Relaxed structures: P-3m1 MgAl2C2(10-11) on P63mc ZnO(10-10)

3 cells of MgAl2C2(10-11) on 4 of ZnO(10-10), with [01-1-1] along [2-42-3]; the film is strained by +3.0% and +0.1% in the plane and −1.3% along its normal. The learned potential PET-MAD placed the film on the substrate, for up to three pairs of terminations. DFT then relaxed up to 6 Å on each side of the interface, with the rest of the substrate held and the rest of the film rigid, and the same atoms of each slab alone.

The interface (42 Al, 42 C, 21 Mg, 64 O and 64 Zn atoms), relaxed in r2SCAN+rVV10:
233
Lattice="6.4641 5.2019 0 -6.4641 5.2019 0 0 0 51.84" pbc="T T F"
O -1.619 3.217 6.552
O 1.613 3.217 6.552
O -1.619 8.418 6.552
O 1.613 8.418 6.552
Zn -4.855 5.027 6.876
Zn -1.623 5.027 6.876
Zn 1.609 5.027 6.876
Zn 4.841 5.027 6.876
Zn -3.235 2.608 7.354
Zn -0.003 2.608 7.354
Zn 3.229 2.608 7.354
Zn -0.003 7.809 7.354
O -0.007 0.644 7.481
O -3.239 5.846 7.481
O -0.007 5.845 7.481
O 3.225 5.846 7.481
O -3.233 3.234 9.31
O -0.001 3.234 9.31
O 3.231 3.235 9.31
O -0.001 8.436 9.31
Zn -3.234 5.194 9.383
Zn -0.002 5.194 9.383
Zn 3.231 5.194 9.383
Zn -0.002 10.396 9.383
Zn -1.617 2.624 10.228
Zn 1.615 2.624 10.228
Zn -1.617 7.826 10.228
Zn 1.615 7.826 10.228
O -4.849 5.846 10.26
O -1.617 5.846 10.26
O 1.615 5.846 10.26
O 4.847 5.846 10.26
O -1.616 3.228 12.114
O 1.616 3.228 12.114
Zn -4.848 5.204 12.114
Zn -1.616 5.204 12.114
Zn 1.616 5.204 12.114
Zn 4.848 5.204 12.114
O -1.616 8.43 12.114
O 1.616 8.43 12.114
O 0 0.627 13.047
Zn -3.232 2.603 13.047
Zn 0 2.603 13.047
Zn 3.232 2.603 13.047
O -3.232 5.829 13.047
O 0 5.829 13.047
O 3.232 5.829 13.047
Zn 0 7.805 13.047
Zn 0 0.002 14.913
O -3.232 3.228 14.913
O 0 3.228 14.913
O 3.232 3.228 14.913
Zn -3.232 5.204 14.913
Zn 0 5.204 14.913
Zn 3.232 5.204 14.913
O 0 8.43 14.913
Zn -1.616 2.603 15.846
Zn 1.616 2.603 15.846
O -4.848 5.829 15.846
O -1.616 5.829 15.846
O 1.616 5.829 15.846
O 4.848 5.829 15.846
Zn -1.616 7.805 15.846
Zn 1.616 7.805 15.846
O -1.616 3.228 17.712
O 1.616 3.228 17.712
Zn -4.848 5.204 17.712
Zn -1.616 5.204 17.712
Zn 1.616 5.204 17.712
Zn 4.848 5.204 17.712
O -1.616 8.43 17.712
O 1.616 8.43 17.712
O 0 0.627 18.645
Zn -3.232 2.603 18.645
Zn 0 2.603 18.645
Zn 3.232 2.603 18.645
O -3.232 5.829 18.645
O 0 5.829 18.645
O 3.232 5.829 18.645
Zn 0 7.805 18.645
Zn 0 0.002 20.511
O -3.232 3.228 20.511
O 0 3.228 20.511
O 3.232 3.228 20.511
Zn -3.232 5.204 20.511
Zn 0 5.204 20.511
Zn 3.232 5.204 20.511
O 0 8.43 20.511
Zn -1.616 2.603 21.444
Zn 1.616 2.603 21.444
O -4.848 5.829 21.444
O -1.616 5.829 21.444
O 1.616 5.829 21.444
O 4.848 5.829 21.444
Zn -1.616 7.805 21.444
Zn 1.616 7.805 21.444
Zn -4.864 5.151 23.245
O -1.618 3.218 23.348
O 1.658 3.243 23.284
Zn -1.665 5.184 23.3
Zn 1.6 5.206 23.3
Zn 4.746 5.204 23.302
O -1.586 8.414 23.341
O 1.713 8.393 23.34
O -0.034 0.743 24.007
O -0.043 5.713 24.247
O -3.299 5.793 24.223
Zn 0.072 7.652 24.16
Zn 0.051 2.716 24.286
O 3.169 5.882 24.264
Zn -3.236 7.777 24.255
Zn -3.148 2.628 24.422
Zn 0.059 10.266 25.653
O 0.306 8.414 25.935
O 3.134 3.275 26.078
Zn -3.341 5.225 26.083
Zn 2.819 5.229 26.105
O 0.203 3.232 26.18
Zn -0.176 5.202 26.203
O -2.864 3.333 26.486
O 4.745 5.381 26.701
O -1.808 6.266 26.729
Zn -1.441 8.314 26.769
O -5.131 5.675 26.976
O 1.365 6.122 26.991
Zn -0.536 1.807 27.176
Zn 1.733 8.062 27.299
Zn 2.152 2.281 27.397
Al -2.189 3.381 28.274
Al 4.434 5.08 28.485
Al -1.906 6.592 28.509
Mg 0.874 6.142 28.942
C -1.221 8.471 28.921
Mg -5.548 5.089 28.993
C -1.201 1.659 29.056
C -1.14 4.899 29.132
C -3.982 3.307 29.278
C -3.863 6.775 29.347
Mg 0.621 3.323 29.443
C 2.633 4.998 29.485
Al 3.41 3.279 30.016
Al 3.328 6.809 30.023
Al -3.096 4.971 30.059
Al -0.575 8.438 30.826
Al -0.675 1.522 30.994
Al -0.681 5.012 31.059
C 0.172 3.258 31.643
C 0.177 6.736 31.612
C 0.175 10.19 31.573
Mg 2.073 5.014 31.787
Mg -4.419 6.779 31.819
Mg 1.983 8.472 31.825
C 3.865 3.253 31.975
C -2.613 5.01 31.998
C 3.879 6.746 31.966
Al -1.76 3.258 32.615
Al 4.729 4.96 32.572
Al -1.737 6.777 32.599
Al -5.798 5.013 33.541
Al 0.673 3.277 33.563
Al 0.668 6.736 33.553
C 1.518 1.544 34.173
C 1.518 5.012 34.173
C 1.518 8.48 34.173
Mg 3.359 3.269 34.359
Mg -3.105 5.003 34.359
Mg 3.359 6.737 34.359
C -1.262 3.265 34.546
C 5.202 4.999 34.546
C -1.262 6.733 34.546
Al -0.42 1.536 35.171
Al -0.42 5.004 35.171
Al -0.42 8.472 35.171
Al 1.995 5.008 36.114
Al -4.469 6.742 36.114
Al 1.995 8.476 36.114
C 2.836 3.278 36.74
C -3.628 5.012 36.74
C 2.836 6.746 36.74
Mg -1.787 3.269 36.925
Mg 4.677 5.003 36.925
Mg -1.787 6.737 36.925
C 0.056 1.531 37.112
C 0.056 4.999 37.112
C 0.056 8.467 37.112
Al 0.898 3.27 37.737
Al -5.566 5.004 37.737
Al 0.898 6.738 37.737
Al 3.313 3.274 38.681
Al -3.151 5.008 38.681
Al 3.313 6.742 38.681
C -2.31 3.278 39.306
C 4.154 5.012 39.306
C -2.31 6.746 39.306
Mg -0.469 1.535 39.492
Mg -0.469 5.003 39.492
Mg -0.469 8.471 39.492
C 1.374 3.265 39.678
C -5.09 4.999 39.678
C 1.374 6.733 39.678
Al 2.216 5.004 40.304
Al -4.248 6.738 40.304
Al 2.216 8.472 40.304
Al -1.824 3.273 41.241
Al 4.64 5.007 41.241
Al -1.824 6.741 41.241
C -0.975 1.539 41.834
C -0.975 5.007 41.834
C -0.975 8.475 41.834
Mg 0.864 3.268 42.034
Mg -5.601 5.002 42.034
Mg 0.864 6.736 42.034
C -3.743 3.273 42.257
C 2.721 5.007 42.257
C -3.743 6.741 42.257
Al 3.563 3.273 42.891
Al -2.901 5.007 42.891
Al 3.563 6.741 42.891
Al -0.433 1.534 43.768
Al -0.433 5.002 43.768
Al -0.433 8.47 43.768
C 0.338 3.269 44.43
C -6.126 5.003 44.43
C 0.338 6.737 44.43
Mg 2.091 5.016 44.652
Mg -4.373 6.75 44.652
Mg 2.091 8.484 44.652
C -2.38 5.001 44.843
C 4.085 6.735 44.843
C -2.38 8.469 44.843
Al -1.516 3.268 45.26
Al 4.948 5.002 45.26
Al -1.516 6.736 45.26

The strained slab of P-3m1 MgAl2C2(10-11) alone (42 Al, 42 C and 21 Mg atoms), relaxed in r2SCAN+rVV10:
105
Lattice="6.4641 5.2019 0 -6.4641 5.2019 0 0 0 30.24" pbc="T T F"
Al -2.069 3.28 6.779
Al 4.396 5.015 6.78
Al -2.068 6.748 6.78
C -1.205 1.547 7.2
C -1.205 5.014 7.2
C -1.205 8.482 7.2
Mg 0.798 3.299 7.407
Mg -5.667 5.032 7.408
Mg 0.797 6.768 7.408
C -3.922 3.281 7.625
C 2.542 5.015 7.625
C -3.922 6.749 7.625
Al 3.324 3.281 8.269
Al -3.14 5.015 8.268
Al 3.324 6.748 8.268
Al -0.68 1.552 9.157
Al -0.68 5.02 9.158
Al -0.68 8.488 9.158
C 0.159 3.286 9.787
C 0.16 6.754 9.789
C 0.16 10.222 9.788
Mg 2.018 5.019 10.008
Mg -4.446 6.753 10.008
Mg 2.018 8.487 10.008
C 3.867 3.283 10.203
C -2.598 5.017 10.203
C 3.867 6.752 10.203
Al -1.756 3.283 10.802
Al 4.708 5.017 10.802
Al -1.756 6.751 10.802
Al 0.661 3.287 11.743
Al -5.803 5.021 11.743
Al 0.661 6.755 11.744
C 1.515 1.557 12.368
C 1.515 5.025 12.368
C 1.515 8.493 12.368
Mg 3.356 3.282 12.554
Mg -3.108 5.016 12.554
Mg 3.356 6.75 12.554
C -1.266 3.278 12.741
C 5.198 5.012 12.741
C -1.266 6.746 12.741
Al -0.424 1.549 13.366
Al -0.424 5.016 13.366
Al -0.424 8.484 13.366
Al 1.992 5.021 14.309
Al -4.472 6.754 14.309
Al 1.992 8.488 14.309
C 2.833 3.291 14.934
C -3.631 5.025 14.934
C 2.833 6.759 14.934
Mg -1.79 3.282 15.12
Mg 4.674 5.016 15.12
Mg -1.79 6.75 15.12
C 0.052 1.544 15.307
C 0.052 5.012 15.307
C 0.052 8.48 15.307
Al 0.894 3.283 15.932
Al -5.57 5.016 15.932
Al 0.894 6.75 15.932
Al 3.31 3.287 16.875
Al -3.154 5.02 16.875
Al 3.31 6.755 16.875
C -2.313 3.291 17.501
C 4.151 5.025 17.501
C -2.313 6.759 17.501
Mg -0.472 1.548 17.686
Mg -0.472 5.016 17.686
Mg -0.472 8.484 17.686
C 1.37 3.278 17.873
C -5.094 5.012 17.873
C 1.37 6.746 17.873
Al 2.212 5.016 18.498
Al -4.252 6.75 18.498
Al 2.212 8.484 18.498
Al -1.827 3.286 19.436
Al 4.637 5.02 19.436
Al -1.827 6.754 19.436
C -0.978 1.552 20.029
C -0.978 5.02 20.029
C -0.978 8.488 20.029
Mg 0.86 3.281 20.229
Mg -5.604 5.015 20.229
Mg 0.86 6.749 20.229
C -3.746 3.286 20.452
C 2.718 5.02 20.452
C -3.746 6.754 20.452
Al 3.56 3.286 21.086
Al -2.904 5.02 21.086
Al 3.56 6.754 21.086
Al -0.437 1.547 21.963
Al -0.437 5.015 21.963
Al -0.436 8.483 21.963
C 0.334 3.282 22.625
C -6.13 5.016 22.625
C 0.334 6.75 22.625
Mg 2.087 5.029 22.847
Mg -4.377 6.763 22.847
Mg 2.087 8.497 22.847
C -2.383 5.014 23.037
C 4.081 6.748 23.037
C -2.383 8.482 23.037
Al -1.52 3.281 23.454
Al 4.945 5.015 23.454
Al -1.52 6.749 23.454
